Relaxed structures: I4/mmm WSi2(001) on Im-3m Ir3Ge7(100)

8 cells of WSi2(001) on 1 of Ir3Ge7(100), with [1-10] along [001]; the film is strained by −4.3% and −4.3% in the plane and +1.8% along its normal. The learned potential PET-MAD placed the film on the substrate, for up to three pairs of terminations. DFT then relaxed up to 6 Å on each side of the interface, with the rest of the substrate held and the rest of the film rigid, and the same atoms of each slab alone.

The interface (42 Ge, 18 Ir, 48 Si and 24 W atoms), relaxed in r2SCAN+rVV10:
132
Lattice="8.6742 0 0 0 8.6742 0 0 0 38.4" pbc="T T F"
Ge 8.635 4.316 6.734
Ge 4.321 8.561 6.737
Ge 1.362 1.344 7.601
Ge 7.319 1.335 7.597
Ge 1.352 7.304 7.596
Ge 7.302 7.295 7.588
Ir 4.323 4.291 8.192
Ge 4.329 1.902 8.29
Ge 1.932 4.307 8.347
Ge 6.712 4.306 8.419
Ge 4.326 6.678 8.479
Ir 8.666 2.916 9.179
Ir 8.668 5.731 9.17
Ir 2.929 8.653 9.181
Ir 5.739 8.653 9.171
Ge 1.481 1.468 10.52
Ge 7.188 1.46 10.519
Ge 1.467 7.183 10.52
Ge 7.198 7.185 10.522
Ir 4.34 4.349 10.668
Ge 0.002 4.324 11.251
Ge 4.334 8.672 11.254
Ge 2.909 2.906 11.985
Ge 5.765 2.904 11.987
Ge 2.901 5.768 11.995
Ge 5.771 5.767 11.998
Ir 0 8.673 12.06
Ge 2.168 0 13.437
Ge 6.506 0 13.437
Ir 4.337 1.389 13.437
Ge 0 2.168 13.437
Ir 1.389 4.337 13.437
Ir 7.285 4.337 13.437
Ge 0 6.506 13.437
Ir 4.337 7.285 13.437
Ir 0.015 8.659 14.839
Ge 5.749 2.925 14.892
Ge 2.966 2.965 14.901
Ge 5.708 5.708 14.904
Ge 2.897 5.777 14.971
Ge 0.041 4.412 15.582
Ge 4.262 8.634 15.582
Ge 1.49 1.491 16.228
Ge 7.201 1.474 16.229
Ge 7.184 7.185 16.228
Ge 1.441 7.234 16.413
Ir 4.307 4.366 16.655
Ir 5.679 0.039 17.548
Ir 8.636 2.995 17.548
Ge 4.243 2.072 17.802
Ge 6.602 4.431 17.802
Ir 2.873 0.005 17.882
Ir 8.67 5.802 17.882
Ge 2.119 4.231 18.12
Ge 4.443 6.555 18.12
Ge 0.756 0.969 18.703
Ge 7.706 7.918 18.703
Ge 6.767 1.907 19.069
Ir 4.871 3.802 19.458
Ge 2.061 6.615 19.519
Si 3.11 0.251 20.326
Si 8.424 5.564 20.326
Si 2.585 3.963 20.707
Si 4.712 6.089 20.707
Si 0.611 1.674 20.925
Si 4.797 1.862 20.87
Si 6.813 3.878 20.87
Si 7.002 8.065 20.925
W 0.431 3.878 22.147
W 4.797 8.245 22.147
W 6.966 1.709 22.217
W 2.598 6.078 22.225
W 2.662 1.758 22.299
W 4.738 3.937 22.278
W 6.917 6.013 22.299
W 0.463 8.212 22.306
Si 0.464 1.709 23.541
Si 4.81 1.721 23.544
Si 2.578 3.941 23.538
Si 6.954 3.865 23.544
Si 0.442 6.035 23.5
Si 4.735 6.097 23.538
Si 2.641 8.234 23.5
Si 6.966 8.211 23.541
Si 2.6 6.075 24.848
Si 0.455 8.22 24.841
Si 2.622 1.727 24.861
Si 6.958 1.717 24.854
Si 0.439 3.896 24.86
Si 4.771 3.905 24.867
Si 6.949 6.053 24.861
Si 4.779 8.237 24.86
W 0.443 1.727 26.223
W 4.78 1.727 26.223
W 2.611 3.896 26.223
W 6.948 3.896 26.223
W 0.443 6.064 26.223
W 4.78 6.064 26.223
W 2.611 8.233 26.223
W 6.948 8.233 26.223
Si 2.612 1.725 27.55
Si 6.949 1.725 27.55
Si 0.444 3.893 27.55
Si 4.781 3.893 27.55
Si 2.612 6.062 27.55
Si 6.949 6.062 27.55
Si 0.444 8.23 27.55
Si 4.781 8.23 27.55
Si 0.444 1.724 28.879
Si 4.781 1.724 28.879
Si 2.613 3.893 28.879
Si 6.95 3.893 28.879
Si 0.444 6.061 28.879
Si 4.781 6.061 28.879
Si 2.613 8.23 28.879
Si 6.95 8.23 28.879
W 2.612 1.726 30.134
W 6.949 1.726 30.134
W 0.444 3.894 30.134
W 4.781 3.894 30.134
W 2.612 6.063 30.134
W 6.949 6.063 30.134
W 0.444 8.232 30.134
W 4.781 8.232 30.134
Si 0.448 1.727 31.534
Si 4.785 1.727 31.534
Si 2.616 3.896 31.534
Si 6.953 3.896 31.534
Si 0.448 6.064 31.534
Si 4.785 6.064 31.534
Si 2.616 8.233 31.534
Si 6.953 8.233 31.534

The strained slab of I4/mmm WSi2(001) alone (48 Si and 24 W atoms), relaxed in r2SCAN+rVV10:
72
Lattice="8.6742 0 0 0 8.6742 0 0 0 24" pbc="T T F"
Si 0.699 1.472 6.586
Si 5.037 1.472 6.586
Si 2.868 3.641 6.586
Si 7.205 3.641 6.586
Si 0.699 5.809 6.586
Si 5.036 5.809 6.586
Si 2.868 7.978 6.586
Si 7.205 7.978 6.586
W 2.868 1.472 8.056
W 7.205 1.472 8.056
W 0.699 3.641 8.056
W 5.036 3.641 8.056
W 2.868 5.809 8.056
W 7.205 5.809 8.056
W 0.699 7.978 8.056
W 5.036 7.978 8.056
Si 0.699 1.472 9.316
Si 5.036 1.472 9.316
Si 2.868 3.641 9.316
Si 7.205 3.641 9.316
Si 0.699 5.809 9.316
Si 5.036 5.809 9.316
Si 2.868 7.978 9.316
Si 7.205 7.978 9.316
Si 2.868 1.472 10.63
Si 7.206 1.472 10.63
Si 0.7 3.641 10.63
Si 5.037 3.641 10.63
Si 2.868 5.809 10.63
Si 7.206 5.809 10.63
Si 0.7 7.978 10.63
Si 5.037 7.978 10.63
W 0.7 1.472 12.001
W 5.037 1.472 12.001
W 2.869 3.641 12.001
W 7.206 3.641 12.001
W 0.7 5.809 12.001
W 5.037 5.809 12.001
W 2.869 7.978 12.001
W 7.206 7.978 12.001
Si 2.87 1.47 13.328
Si 7.207 1.47 13.328
Si 0.701 3.639 13.328
Si 5.038 3.639 13.328
Si 2.87 5.807 13.328
Si 7.207 5.807 13.328
Si 0.701 7.976 13.328
Si 5.038 7.976 13.328
Si 0.702 1.469 14.657
Si 5.039 1.469 14.657
Si 2.87 3.638 14.657
Si 7.207 3.638 14.657
Si 0.702 5.806 14.657
Si 5.039 5.806 14.657
Si 2.87 7.975 14.657
Si 7.207 7.975 14.657
W 2.87 1.471 15.912
W 7.207 1.471 15.912
W 0.701 3.64 15.912
W 5.038 3.64 15.912
W 2.87 5.808 15.912
W 7.207 5.808 15.912
W 0.701 7.977 15.912
W 5.038 7.977 15.912
Si 0.705 1.472 17.312
Si 5.042 1.472 17.312
Si 2.874 3.641 17.312
Si 7.211 3.641 17.312
Si 0.705 5.81 17.312
Si 5.042 5.81 17.312
Si 2.874 7.978 17.312
Si 7.211 7.978 17.312

The interface (42 Ge, 18 Ir, 48 Si and 24 W atoms), relaxed in r2SCAN+rVV10:
132
Lattice="8.6742 0 0 0 8.6742 0 0 0 38.4" pbc="T T F"
Ge 2.939 2.933 6.936
Ge 5.723 2.949 6.948
Ge 2.955 5.711 6.94
Ge 5.745 5.734 6.935
Ir 0.002 8.661 7.419
Ge 8.67 2.367 7.796
Ge 8.673 6.282 7.757
Ge 2.38 8.668 7.779
Ge 6.299 8.667 7.792
Ir 4.339 1.39 8.494
Ir 1.391 4.332 8.489
Ir 7.281 4.333 8.498
Ir 4.335 7.276 8.49
Ge 2.863 2.857 9.825
Ge 5.809 2.861 9.825
Ge 2.865 5.802 9.82
Ge 5.81 5.807 9.824
Ir 8.672 0.003 9.925
Ge 0 4.331 10.568
Ge 4.337 8.667 10.566
Ge 1.425 1.42 11.277
Ge 7.246 1.424 11.277
Ir 4.337 4.338 11.347
Ge 1.423 7.246 11.27
Ge 7.25 7.247 11.273
Ir 2.948 0 12.736
Ir 5.726 0 12.736
Ge 4.337 2.168 12.736
Ir 0 2.948 12.736
Ge 2.168 4.337 12.736
Ge 6.506 4.337 12.736
Ir 0 5.726 12.736
Ge 4.337 6.506 12.736
Ir 4.337 4.338 14.118
Ge 7.267 1.408 14.169
Ge 1.453 1.452 14.209
Ge 7.224 7.223 14.209
Ge 1.408 7.267 14.167
Ge 4.338 0.001 14.899
Ge 0.001 4.338 14.899
Ge 2.904 2.905 15.637
Ge 5.816 2.859 15.579
Ge 2.859 5.817 15.578
Ge 5.772 5.772 15.636
Ir 0.001 0.001 15.754
Ir 4.385 1.408 17.024
Ir 7.268 4.293 17.023
Ir 1.408 4.385 17.024
Ir 4.292 7.268 17.023
Ge 6.546 0.102 17.222
Ge 8.574 2.132 17.218
Ge 0.101 6.546 17.222
Ge 2.132 8.574 17.217
Ge 5.241 3.437 18.357
Ge 3.436 5.242 18.357
Ge 2.374 2.374 18.471
Ge 6.296 6.296 18.468
Ir 0.004 0.004 18.595
Ge 4.335 0 19.172
Ge 8.673 4.335 19.172
Si 7.803 0.89 20.685
Si 0.889 7.804 20.686
Si 5.417 3.274 20.789
Si 3.273 5.419 20.789
Si 3.14 1.119 20.891
Si 1.117 3.141 20.892
Si 7.589 5.553 20.892
Si 5.552 7.591 20.892
W 5.444 1.121 22.261
W 3.276 3.278 22.283
W 7.575 3.251 22.26
W 1.119 5.446 22.261
W 5.421 5.422 22.275
W 3.25 7.577 22.26
W 1.098 1.1 22.364
W 7.595 7.596 22.366
Si 3.285 1.09 23.573
Si 7.589 1.106 23.59
Si 1.089 3.286 23.573
Si 5.43 3.269 23.578
Si 3.268 5.431 23.578
Si 7.606 5.41 23.573
Si 1.105 7.59 23.59
Si 5.409 7.608 23.573
Si 1.097 1.099 24.908
Si 5.434 1.1 24.89
Si 3.262 3.263 24.892
Si 7.597 3.262 24.89
Si 1.099 5.436 24.89
Si 5.434 5.436 24.892
Si 3.261 7.599 24.89
Si 7.598 7.6 24.908
W 3.264 1.097 26.255
W 7.601 1.097 26.255
W 1.095 3.265 26.255
W 5.432 3.265 26.255
W 3.264 5.434 26.255
W 7.601 5.434 26.255
W 1.095 7.602 26.255
W 5.432 7.602 26.255
Si 1.096 1.094 27.582
Si 5.433 1.094 27.582
Si 3.265 3.263 27.582
Si 7.602 3.263 27.582
Si 1.096 5.431 27.582
Si 5.433 5.431 27.582
Si 3.265 7.6 27.582
Si 7.602 7.6 27.582
Si 3.265 1.094 28.911
Si 7.602 1.094 28.911
Si 1.097 3.262 28.911
Si 5.434 3.262 28.911
Si 3.265 5.431 28.911
Si 7.602 5.431 28.911
Si 1.097 7.599 28.911
Si 5.434 7.599 28.911
W 1.096 1.095 30.166
W 5.433 1.095 30.166
W 3.265 3.264 30.166
W 7.602 3.264 30.166
W 1.096 5.433 30.166
W 5.433 5.433 30.166
W 3.265 7.601 30.166
W 7.602 7.601 30.166
Si 3.269 1.097 31.566
Si 7.606 1.097 31.566
Si 1.1 3.265 31.566
Si 5.437 3.265 31.566
Si 3.269 5.434 31.566
Si 7.606 5.434 31.566
Si 1.1 7.602 31.566
Si 5.437 7.602 31.566

The interface (42 Ge, 18 Ir, 48 Si and 24 W atoms), relaxed in r2SCAN+rVV10:
132
Lattice="8.6742 0 0 0 8.6742 0 0 0 38.4" pbc="T T F"
Ge 8.178 4.308 6.648
Ge 1.31 1.341 7.457
Ge 7.232 1.348 7.454
Ge 7.206 7.249 7.461
Ge 1.312 7.273 7.464
Ge 1.755 4.296 7.882
Ir 4.127 4.261 7.927
Ge 4.233 1.896 8.225
Ge 4.233 6.633 8.433
Ge 6.475 4.301 8.703
Ir 8.572 2.919 9.029
Ir 8.575 5.707 9.027
Ir 2.879 8.641 9.025
Ir 5.673 8.643 9.006
Ge 1.432 1.483 10.337
Ge 1.416 7.154 10.345
Ge 7.151 1.426 10.364
Ir 4.408 4.361 10.432
Ge 7.171 7.215 10.374
Ge 0.019 4.317 11.095
Ge 4.291 8.67 11.093
Ge 2.927 2.925 11.76
Ge 5.767 2.902 11.82
Ge 2.918 5.751 11.781
Ge 5.777 5.776 11.833
Ir -0.001 -0.001 11.886
Ge 2.168 0 13.267
Ge 6.506 0 13.267
Ir 4.337 1.389 13.267
Ge 0 2.168 13.267
Ir 1.389 4.337 13.267
Ir 7.285 4.337 13.267
Ge 0 6.506 13.267
Ir 4.337 7.285 13.267
Ir 0.009 0.004 14.65
Ge 2.922 2.912 14.69
Ge 5.787 2.878 14.724
Ge 5.707 5.724 14.748
Ge 2.934 5.742 14.76
Ge 0.006 4.355 15.427
Ge 4.363 8.651 15.442
Ge 1.475 1.499 16.119
Ge 7.165 7.233 16.101
Ge 1.492 7.256 16.129
Ge 7.271 1.481 16.155
Ir 4.338 4.211 16.261
Ir 2.972 0.049 17.493
Ir 5.78 0.042 17.536
Ir 8.654 5.787 17.502
Ir 0.029 2.995 17.598
Ge 2.271 4.33 17.718
Ge 6.391 4.587 17.663
Ge 4.226 2.203 17.847
Ge 0.997 0.975 18.776
Ge 7.832 7.86 18.765
Ge 6.644 1.988 18.935
Ge 1.834 6.907 18.926
Ge 4.488 7.056 18.855
Ir 4.407 4.545 19.175
Ge 8.653 4.553 19.704
Si 3.739 3.196 21.043
Si 1.508 1.045 21.116
Si 5.752 5.125 21.077
Si 1.701 5.295 21.115
Si 7.949 7.529 21.13
Si 3.836 7.574 21.123
Si 5.925 1.024 21.162
Si 7.789 2.919 21.208
W 3.69 1.024 22.512
W 7.996 5.31 22.456
W 1.539 7.488 22.511
W 8.037 0.929 22.644
W 1.499 3.14 22.572
W 3.697 5.307 22.619
W 5.855 7.459 22.598
W 5.82 3.129 22.698
Si 1.489 5.319 23.831
Si 5.842 0.94 23.893
Si 1.546 0.97 23.864
Si 3.638 3.147 23.893
Si 8.02 3.154 23.872
Si 5.878 5.317 23.884
Si 8.039 7.424 23.86
Si 3.678 7.498 23.854
Si 3.682 0.973 25.193
Si 8.021 0.963 25.192
Si 1.503 3.14 25.181
Si 5.846 3.136 25.205
Si 3.679 5.314 25.188
Si 8.019 5.302 25.194
Si 1.516 7.476 25.175
Si 5.85 7.47 25.184
W 1.511 0.968 26.551
W 5.848 0.968 26.551
W 3.68 3.136 26.551
W 8.017 3.136 26.551
W 1.511 5.305 26.551
W 5.848 5.305 26.551
W 3.68 7.473 26.551
W 8.017 7.473 26.551
Si 3.681 0.966 27.878
Si 8.018 0.966 27.878
Si 1.512 3.134 27.878
Si 5.849 3.134 27.878
Si 3.681 5.303 27.878
Si 8.018 5.303 27.878
Si 1.512 7.471 27.878
Si 5.849 7.471 27.878
Si 1.513 0.965 29.208
Si 5.85 0.965 29.208
Si 3.681 3.133 29.208
Si 8.018 3.133 29.208
Si 1.513 5.302 29.208
Si 5.85 5.302 29.208
Si 3.681 7.471 29.208
Si 8.018 7.471 29.208
W 3.681 0.967 30.462
W 8.018 0.967 30.462
W 1.512 3.135 30.462
W 5.849 3.135 30.462
W 3.681 5.304 30.462
W 8.018 5.304 30.462
W 1.512 7.472 30.462
W 5.849 7.472 30.462
Si 1.516 0.968 31.862
Si 5.853 0.968 31.862
Si 3.685 3.136 31.862
Si 8.022 3.136 31.862
Si 1.516 5.305 31.862
Si 5.853 5.305 31.862
Si 3.685 7.474 31.862
Si 8.022 7.474 31.862
